Relaxed structures: P21/m V2O5(001) on I41/amd CaCrO4(100)

2 cells of V2O5(001) on 1 of CaCrO4(100), with [100] along [001]; the film is strained by +1.7% and +0.1% in the plane and −0.5% along its normal. The learned potential PET-MAD placed the film on the substrate, for up to three pairs of terminations. DFT then relaxed up to 6 Å on each side of the interface, with the rest of the substrate held and the rest of the film rigid, and the same atoms of each slab alone.

The interface (10 Ca, 10 Cr, 100 O and 24 V atoms), relaxed in r2SCAN+rVV10:
144
Lattice="6.2562 0 0 0 7.2173 0 0 0 53.76" pbc="T T F"
O 2.572 3.602 7.421
O 2.122 7.202 7.42
O 4.175 1.289 8.594
O 0.521 2.297 8.598
O 0.517 4.896 8.607
O 4.177 5.907 8.611
Cr 3.156 7.206 8.65
Cr 1.538 3.598 8.651
Ca 4.638 3.598 8.77
Ca 0.053 7.207 8.77
O 2.506 3.594 9.99
O 2.188 7.212 9.99
O 5.704 0.003 10.999
O 5.249 3.6 10.999
O 3.702 1.297 12.302
O 0.99 2.306 12.309
Ca 3.116 3.607 12.277
Cr 6.25 3.605 12.299
O 0.987 4.906 12.299
O 3.708 5.914 12.298
Ca 1.578 7.215 12.275
Cr 4.701 7.216 12.298
O 5.702 0 13.592
O 5.247 3.609 13.592
O 2.119 0 14.581
O 2.574 3.609 14.581
Ca 0 0 15.891
Cr 3.128 0 15.891
O 4.138 1.309 15.891
O 0.554 2.299 15.891
Cr 1.564 3.609 15.891
Ca 4.692 3.609 15.891
O 0.554 4.918 15.891
O 4.138 5.908 15.891
O 2.119 0 17.2
O 2.574 3.609 17.2
O 5.702 0 18.19
O 5.247 3.609 18.19
Ca 1.565 0 19.497
Cr 4.692 0 19.48
O 3.697 1.301 19.477
O 0.989 2.308 19.482
Ca 3.117 3.608 19.511
Cr 6.249 3.609 19.485
O 0.99 4.909 19.48
O 3.697 5.916 19.476
O 5.247 3.61 20.785
O 5.692 7.216 20.78
O 2.51 3.608 21.801
O 2.144 7.213 21.773
Ca 0.033 0 23.03
Ca 4.646 3.609 23.039
O 4.153 1.305 23.102
Cr 1.542 3.608 23.137
O 4.157 5.913 23.108
Cr 3.143 7.216 23.087
O 0.525 2.305 23.177
O 0.529 4.912 23.179
O 2.142 0 24.349
O 2.57 3.605 24.38
O 5.405 0.031 25.47
O 5.305 3.64 25.493
O 1.294 0.054 26.907
O 1.284 3.662 26.879
V 5.719 0.036 27.009
V 5.713 3.645 27.01
O 5.694 1.85 27.584
O 5.694 5.459 27.584
O 3.821 0.052 27.72
O 3.809 3.66 27.735
V 2.296 0.054 28.303
V 2.278 3.663 28.292
O 1.981 1.86 28.732
O 1.981 5.467 28.732
O 0.107 0.045 29.204
O 0.111 3.654 29.192
V 6.068 1.844 29.634
V 6.068 5.455 29.634
O 4.534 1.849 30.177
O 4.534 5.452 30.177
O 2.659 0.06 30.341
O 2.657 3.669 30.343
V 2.641 1.897 30.921
V 2.64 5.502 30.921
O 0.799 1.848 31.053
O 0.799 5.453 31.053
O 3.021 1.927 32.435
O 5.325 3.559 32.421
O 3.021 5.535 32.435
O 5.325 7.168 32.421
O 1.26 0.049 33.821
O 1.26 3.658 33.821
V 5.684 0.003 33.955
V 5.684 3.612 33.955
O 5.661 1.851 34.545
O 5.661 5.46 34.545
O 3.776 0.121 34.659
O 3.776 3.729 34.659
V 2.262 0.011 35.244
V 2.262 3.619 35.244
O 1.97 1.837 35.677
O 1.97 5.446 35.677
O 0.09 0.043 36.136
O 0.09 3.652 36.136
V 6.05 1.871 36.571
V 6.05 5.479 36.571
O 4.539 1.756 37.16
O 4.539 5.364 37.16
O 2.652 0.026 37.273
O 2.652 3.635 37.273
V 2.624 1.874 37.863
V 2.624 5.483 37.863
O 0.793 1.831 37.997
O 0.793 5.439 37.997
O 2.983 1.927 39.397
O 5.287 3.559 39.383
O 2.983 5.535 39.397
O 5.287 7.168 39.383
O 1.223 0.049 40.783
O 1.223 3.658 40.783
V 5.651 3.593 40.904
V 5.651 7.202 40.904
O 5.625 1.836 41.486
O 5.625 5.445 41.486
O 3.751 0.055 41.656
O 3.751 3.664 41.656
V 2.222 0.056 42.2
V 2.222 3.664 42.2
O 1.918 1.852 42.615
O 1.918 5.46 42.615
O 0.037 0.04 43.112
O 0.037 3.649 43.112
V 5.998 1.832 43.538
V 5.998 5.44 43.538
O 4.473 1.841 44.095
O 4.473 5.449 44.095
O 2.592 0.047 44.24
O 2.592 3.656 44.24
V 2.566 1.867 44.83
V 2.566 5.475 44.83
O 0.727 1.847 44.961
O 0.727 5.456 44.961
O 2.961 1.877 46.334
O 2.961 5.485 46.334

The strained slab of P21/m V2O5(001) alone (60 O and 24 V atoms), relaxed in r2SCAN+rVV10:
84
Lattice="6.2562 0 0 0 7.2173 0 0 0 34.56" pbc="T T F"
O 5.268 0.039 6.865
O 5.268 3.648 6.865
O 1.27 0.054 8.23
O 1.27 3.663 8.23
V 5.676 0.042 8.367
V 5.676 3.65 8.367
O 5.663 1.852 8.946
O 5.663 5.461 8.946
O 3.778 0.053 9.11
O 3.778 3.661 9.11
V 2.243 0.056 9.656
V 2.243 3.665 9.656
O 1.944 1.861 10.092
O 1.944 5.47 10.092
O 0.089 0.047 10.561
O 0.089 3.656 10.561
V 6.037 1.846 10.996
V 6.037 5.455 10.996
O 4.502 1.849 11.539
O 4.502 5.458 11.539
O 2.623 0.065 11.709
O 2.623 3.674 11.709
V 2.608 1.904 12.285
V 2.608 5.512 12.285
O 0.766 1.85 12.416
O 0.765 5.459 12.416
O 2.978 1.945 13.801
O 5.282 3.578 13.787
O 2.978 5.554 13.801
O 5.282 7.186 13.787
O 1.218 0.068 15.187
O 1.218 3.676 15.187
V 5.641 0.021 15.322
V 5.641 3.63 15.322
O 5.619 1.869 15.912
O 5.619 5.478 15.912
O 3.734 0.139 16.026
O 3.734 3.748 16.026
V 2.22 0.029 16.611
V 2.22 3.638 16.611
O 1.928 1.855 17.044
O 1.928 5.464 17.044
O 0.048 0.061 17.503
O 0.048 3.67 17.503
V 6.008 1.889 17.938
V 6.008 5.498 17.938
O 4.497 1.774 18.526
O 4.497 5.382 18.526
O 2.61 0.045 18.639
O 2.61 3.653 18.639
V 2.582 1.893 19.23
V 2.582 5.501 19.23
O 0.751 1.849 19.364
O 0.751 5.458 19.364
O 5.245 3.578 20.749
O 5.245 7.186 20.749
O 2.941 1.945 20.763
O 2.941 5.554 20.763
O 1.18 0.068 22.149
O 1.18 3.676 22.149
V 5.609 0.003 22.271
V 5.609 3.612 22.271
O 5.582 1.854 22.853
O 5.582 5.463 22.853
O 3.709 0.074 23.022
O 3.709 3.682 23.022
V 2.18 0.074 23.567
V 2.18 3.683 23.567
O 1.876 1.87 23.982
O 1.876 5.479 23.982
O 6.251 0.058 24.479
O 6.251 3.667 24.479
V 5.955 1.85 24.905
V 5.955 5.459 24.905
O 4.431 1.859 25.462
O 4.431 5.468 25.462
O 2.55 0.065 25.606
O 2.55 3.674 25.606
V 2.524 1.885 26.197
V 2.524 5.494 26.197
O 0.685 1.865 26.327
O 0.685 5.474 26.327
O 2.919 1.895 27.701
O 2.919 5.504 27.701
